Relaxed surfaces of Ag7As9Bi8 (P21/m)

Miller indices refer to the conventional cell with roughly a = 4.3 Å, b = 4.1 Å, c = 65.5 Å, beta = 90.4°. A slab's termination, or an adsorbate's site, needn't be the most stable one. Unless it was free, the lattice is the bulk crystal's, which may come from another functional.

A (001) slab (14 Ag, 18 As and 16 Bi atoms), relaxed in RPBE with the first 42 atoms held:
48
Lattice="4.2207 0 0 0 4.472 0 0 0 79.2941" pbc="T T F"
Ag 1.055 1.108 11.952
Ag 3.166 3.378 11.972
Ag 3.166 1.139 13.971
Ag 1.055 3.343 13.977
Ag 1.055 1.101 15.979
Ag 3.166 3.371 15.991
Ag 3.166 1.129 17.993
Ag 1.055 3.333 18
Ag 1.055 1.094 19.999
Ag 3.166 3.364 20.019
Ag 3.166 1.107 22.011
Ag 1.055 3.355 22.051
As 3.166 2.983 24.096
Bi 1.055 1.052 24.74
As 1.055 0.994 27.611
Bi 3.166 3.547 27.868
As 3.166 3.503 30.695
Bi 1.055 1.597 30.999
As 1.055 1.597 33.843
Bi 3.166 4.169 34.171
As 3.166 4.169 37.004
Bi 1.055 2.266 37.333
As 1.055 2.277 40.163
Bi 3.166 0.376 40.509
As 3.166 0.405 43.337
Bi 1.055 2.975 43.697
As 1.055 3.035 46.522
Bi 3.166 1.151 46.884
As 3.166 1.275 49.712
As 1.055 4.185 49.962
Bi 1.055 4.308 52.791
As 3.166 2.425 53.153
Bi 3.166 2.485 55.978
As 1.055 0.583 56.338
Bi 1.055 0.612 59.166
As 3.166 3.182 59.512
Bi 3.166 3.194 62.342
As 1.055 1.29 62.671
Bi 1.055 1.291 65.504
As 3.166 3.863 65.832
Bi 3.166 3.862 68.676
As 1.055 1.956 68.98
Bi 3.166 3.492 7.514
As 1.055 1.601 7.817
Ag 3.166 1.105 9.894
Ag 1.055 3.358 9.953
As 3.166 4.311 71.744
Bi 1.055 1.685 71.775

A (001) slab (14 Ag, 18 As and 16 Bi atoms), relaxed in RPBE with the first 44 atoms held:
48
Lattice="4.2207 0 0 0 4.472 0 0 0 79.2941" pbc="T T F"
Bi 3.166 3.492 6.264
As 1.055 1.601 6.567
Ag 3.166 1.105 8.644
Ag 1.055 3.358 8.703
Ag 1.055 1.108 10.702
Ag 3.166 3.378 10.722
Ag 3.166 1.139 12.721
Ag 1.055 3.343 12.727
Ag 1.055 1.101 14.729
Ag 3.166 3.371 14.741
Ag 3.166 1.129 16.743
Ag 1.055 3.333 16.75
Ag 1.055 1.094 18.749
Ag 3.166 3.364 18.769
Ag 3.166 1.107 20.761
Ag 1.055 3.355 20.801
As 3.166 2.983 22.846
Bi 1.055 1.052 23.49
As 1.055 0.994 26.361
Bi 3.166 3.547 26.618
As 3.166 3.503 29.445
Bi 1.055 1.597 29.749
As 1.055 1.597 32.593
Bi 3.166 4.169 32.921
As 3.166 4.169 35.754
Bi 1.055 2.266 36.083
As 1.055 2.277 38.913
Bi 3.166 0.376 39.259
As 3.166 0.405 42.087
Bi 1.055 2.975 42.447
As 1.055 3.035 45.272
Bi 3.166 1.151 45.634
As 3.166 1.275 48.462
As 1.055 4.185 48.712
Bi 1.055 4.308 51.541
As 3.166 2.425 51.903
Bi 3.166 2.485 54.728
As 1.055 0.583 55.088
Bi 1.055 0.612 57.916
As 3.166 3.182 58.262
Bi 3.166 3.194 61.092
As 1.055 1.29 61.421
Bi 1.055 1.291 64.254
As 3.166 3.863 64.582
As 1.055 1.889 67.61
Bi 3.166 3.8 67.589
Bi 1.055 1.594 70.419
As 3.166 4.213 70.578

A (001) slab with CO2H added as an adsorbate (28 Ag, 36 As, 32 Bi, 1 C, 1 H and 2 O atoms), relaxed in RPBE with the first 88 atoms held:
100
Lattice="4.2207 4.472 0 -4.2207 4.472 0 0 0 79.2941" pbc="T T F"
Bi -1.055 3.492 6.264
Bi 3.166 3.492 6.264
As 1.055 1.601 6.567
As 1.055 6.073 6.567
Ag -1.055 5.577 8.644
Ag 3.166 5.577 8.644
Ag -3.166 3.358 8.703
Ag 1.055 3.358 8.703
Ag -1.055 3.378 10.722
Ag 3.166 3.378 10.722
Ag -3.166 5.58 10.702
Ag 1.055 5.58 10.702
Ag -1.055 1.139 12.721
Ag 1.055 3.343 12.727
Ag -1.055 5.611 12.721
Ag 1.055 7.815 12.727
Ag -1.055 3.371 14.741
Ag 3.166 3.371 14.741
Ag -3.166 5.573 14.729
Ag 1.055 5.573 14.729
Ag -1.055 1.129 16.743
Ag 1.055 3.333 16.75
Ag -1.055 5.601 16.743
Ag 1.055 7.805 16.75
Ag -3.166 5.566 18.749
Ag 1.055 5.566 18.749
Ag -1.055 3.364 18.769
Ag 3.166 3.364 18.769
Ag -3.166 3.355 20.801
Ag 1.055 3.355 20.801
Ag -1.055 5.579 20.761
Ag 3.166 5.579 20.761
As -1.055 2.983 22.846
As -1.055 7.455 22.846
Bi -3.166 5.524 23.49
Bi 1.055 5.524 23.49
As -3.166 5.466 26.361
As 1.055 5.466 26.361
Bi -1.055 3.547 26.618
Bi 3.166 3.547 26.618
As -1.055 3.503 29.445
As 3.166 3.503 29.445
Bi 1.055 1.597 29.749
Bi 1.055 6.069 29.749
As 1.055 1.597 32.593
As 1.055 6.069 32.593
Bi -1.055 4.169 32.921
Bi 3.166 4.169 32.921
As -1.055 4.169 35.754
As 3.166 4.169 35.754
Bi 1.055 2.266 36.083
Bi 1.055 6.738 36.083
As 1.055 2.277 38.913
As 1.055 6.749 38.913
Bi -1.055 4.848 39.259
Bi 3.166 4.848 39.259
As -1.055 4.877 42.087
As 3.166 4.877 42.087
Bi 1.055 2.975 42.447
Bi 1.055 7.447 42.447
As 1.055 3.035 45.272
As 1.055 7.507 45.272
Bi -1.055 1.151 45.634
Bi -1.055 5.623 45.634
As -1.055 1.275 48.462
As -1.055 5.747 48.462
As -3.166 4.185 48.712
As 1.055 4.185 48.712
Bi -3.166 4.308 51.541
Bi 1.055 4.308 51.541
As -1.055 2.425 51.903
As -1.055 6.897 51.903
Bi -1.055 2.485 54.728
Bi -1.055 6.957 54.728
As -3.166 5.055 55.088
As 1.055 5.055 55.088
Bi -3.166 5.084 57.916
Bi 1.055 5.084 57.916
As -1.055 3.182 58.262
As -1.055 7.654 58.262
Bi -1.055 3.194 61.092
Bi -1.055 7.666 61.092
As 1.055 1.29 61.421
As 1.055 5.762 61.421
Bi 1.055 1.291 64.254
Bi 1.055 5.763 64.254
As -1.055 3.863 64.582
As 3.166 3.863 64.582
Bi 3.166 3.857 67.374
As 1.027 1.968 67.71
Bi -1.064 3.903 67.656
As 1.071 6.435 67.722
Bi 1.166 1.806 70.512
Bi 0.943 6.285 70.532
As -1.062 4.337 70.655
As 3.14 4.466 70.803
C 3.039 4.531 72.837
O -0.066 8.445 73.404
O 2.111 4.976 73.485
H -0.194 8.484 74.376

A (001) slab with CO2H added as an adsorbate (28 Ag, 36 As, 32 Bi, 1 C, 1 H and 2 O atoms), relaxed in RPBE with the first 88 atoms held:
100
Lattice="4.2207 4.472 0 -4.2207 4.472 0 0 0 79.2941" pbc="T T F"
Bi -1.055 3.492 6.264
Bi 3.166 3.492 6.264
As 1.055 1.601 6.567
As 1.055 6.073 6.567
Ag -1.055 5.577 8.644
Ag 3.166 5.577 8.644
Ag -3.166 3.358 8.703
Ag 1.055 3.358 8.703
Ag -1.055 3.378 10.722
Ag 3.166 3.378 10.722
Ag -3.166 5.58 10.702
Ag 1.055 5.58 10.702
Ag -1.055 1.139 12.721
Ag 1.055 3.343 12.727
Ag -1.055 5.611 12.721
Ag 1.055 7.815 12.727
Ag -1.055 3.371 14.741
Ag 3.166 3.371 14.741
Ag -3.166 5.573 14.729
Ag 1.055 5.573 14.729
Ag -1.055 1.129 16.743
Ag 1.055 3.333 16.75
Ag -1.055 5.601 16.743
Ag 1.055 7.805 16.75
Ag -3.166 5.566 18.749
Ag 1.055 5.566 18.749
Ag -1.055 3.364 18.769
Ag 3.166 3.364 18.769
Ag -3.166 3.355 20.801
Ag 1.055 3.355 20.801
Ag -1.055 5.579 20.761
Ag 3.166 5.579 20.761
As -1.055 2.983 22.846
As -1.055 7.455 22.846
Bi -3.166 5.524 23.49
Bi 1.055 5.524 23.49
As -3.166 5.466 26.361
As 1.055 5.466 26.361
Bi -1.055 3.547 26.618
Bi 3.166 3.547 26.618
As -1.055 3.503 29.445
As 3.166 3.503 29.445
Bi 1.055 1.597 29.749
Bi 1.055 6.069 29.749
As 1.055 1.597 32.593
As 1.055 6.069 32.593
Bi -1.055 4.169 32.921
Bi 3.166 4.169 32.921
As -1.055 4.169 35.754
As 3.166 4.169 35.754
Bi 1.055 2.266 36.083
Bi 1.055 6.738 36.083
As 1.055 2.277 38.913
As 1.055 6.749 38.913
Bi -1.055 4.848 39.259
Bi 3.166 4.848 39.259
As -1.055 4.877 42.087
As 3.166 4.877 42.087
Bi 1.055 2.975 42.447
Bi 1.055 7.447 42.447
As 1.055 3.035 45.272
As 1.055 7.507 45.272
Bi -1.055 1.151 45.634
Bi -1.055 5.623 45.634
As -1.055 1.275 48.462
As -1.055 5.747 48.462
As -3.166 4.185 48.712
As 1.055 4.185 48.712
Bi -3.166 4.308 51.541
Bi 1.055 4.308 51.541
As -1.055 2.425 51.903
As -1.055 6.897 51.903
Bi -1.055 2.485 54.728
Bi -1.055 6.957 54.728
As -3.166 5.055 55.088
As 1.055 5.055 55.088
Bi -3.166 5.084 57.916
Bi 1.055 5.084 57.916
As -1.055 3.182 58.262
As -1.055 7.654 58.262
Bi -1.055 3.194 61.092
Bi -1.055 7.666 61.092
As 1.055 1.29 61.421
As 1.055 5.762 61.421
Bi 1.055 1.291 64.254
Bi 1.055 5.763 64.254
As -1.055 3.863 64.582
As 3.166 3.863 64.582
Bi 3.185 3.801 67.376
As 1.028 1.937 67.681
Bi -1.061 3.877 67.655
As 1.085 6.391 67.713
Bi 1.172 1.771 70.479
As -1.061 4.303 70.642
Bi 0.959 6.253 70.552
As 3.159 4.422 70.684
O 3.393 4.172 72.624
O 1.683 5.54 73.32
C 2.613 4.767 73.518
H 2.918 4.464 74.543

A (001) slab with CO2H added as an adsorbate (28 Ag, 36 As, 32 Bi, 1 C, 1 H and 2 O atoms), relaxed in RPBE with the first 88 atoms held:
100
Lattice="4.2207 4.472 0 -4.2207 4.472 0 0 0 79.2941" pbc="T T F"
Bi 1.055 1.685 6.269
As -1.055 4.311 6.3
As 3.166 4.311 6.3
Bi 1.055 6.157 6.269
As 1.055 1.956 9.064
As 1.055 6.428 9.064
Bi -1.055 3.862 9.368
Bi 3.166 3.862 9.368
As -1.055 3.863 12.212
As 3.166 3.863 12.212
Bi 1.055 1.291 12.54
Bi 1.055 5.763 12.54
As 1.055 1.29 15.373
As 1.055 5.762 15.373
Bi -1.055 3.194 15.703
Bi -1.055 7.666 15.703
As -1.055 3.182 18.533
As -1.055 7.654 18.533
Bi -3.166 5.084 18.878
Bi 1.055 5.084 18.878
As -3.166 5.055 21.706
As 1.055 5.055 21.706
Bi -1.055 2.485 22.066
Bi -1.055 6.957 22.066
As -1.055 2.425 24.891
As -1.055 6.897 24.891
Bi -3.166 4.308 25.253
Bi 1.055 4.308 25.253
As -3.166 4.185 28.082
As 1.055 4.185 28.082
As -1.055 1.275 28.332
As -1.055 5.747 28.332
Bi -1.055 1.151 31.16
Bi -1.055 5.623 31.16
As 1.055 3.035 31.522
As 1.055 7.507 31.522
Bi 1.055 2.975 34.347
Bi 1.055 7.447 34.347
As -1.055 4.877 34.707
As 3.166 4.877 34.707
Bi -1.055 4.848 37.535
Bi 3.166 4.848 37.535
As 1.055 2.277 37.881
As 1.055 6.749 37.881
Bi 1.055 2.266 40.711
Bi 1.055 6.738 40.711
As -1.055 4.169 41.04
As 3.166 4.169 41.04
Bi -1.055 4.169 43.873
Bi 3.166 4.169 43.873
As 1.055 1.597 44.202
As 1.055 6.069 44.202
Bi 1.055 1.597 47.045
Bi 1.055 6.069 47.045
As -1.055 3.503 47.349
As 3.166 3.503 47.349
Bi -1.055 3.547 50.176
Bi 3.166 3.547 50.176
As -3.166 5.466 50.433
As 1.055 5.466 50.433
Bi -3.166 5.524 53.304
Bi 1.055 5.524 53.304
As -1.055 2.983 53.948
As -1.055 7.455 53.948
Ag -3.166 3.355 55.993
Ag 1.055 3.355 55.993
Ag -1.055 5.579 56.033
Ag 3.166 5.579 56.033
Ag -1.055 3.364 58.026
Ag 3.166 3.364 58.026
Ag -3.166 5.566 58.045
Ag 1.055 5.566 58.045
Ag 1.055 3.333 60.045
Ag 1.055 7.805 60.045
Ag -1.055 1.129 60.051
Ag -1.055 5.601 60.051
Ag -1.055 3.371 62.053
Ag 3.166 3.371 62.053
Ag -3.166 5.573 62.065
Ag 1.055 5.573 62.065
Ag -1.055 1.139 64.073
Ag 1.055 3.343 64.067
Ag -1.055 5.611 64.073
Ag 1.055 7.815 64.067
Ag -1.055 3.378 66.073
Ag 3.166 3.378 66.073
Ag -3.166 5.58 66.092
Ag 1.055 5.58 66.092
Ag -3.155 3.38 68.12
Ag 1.043 3.376 68.128
Ag -1.054 5.582 68.093
Ag 3.161 5.594 68.115
As 1.001 1.343 70.085
As 1.052 5.838 70.057
Bi -1.072 7.699 70.5
Bi -1.037 3.147 70.978
O 0.449 3.408 73.14
O -1.656 2.628 73.253
C -0.543 2.981 73.788
H -0.475 2.896 74.892
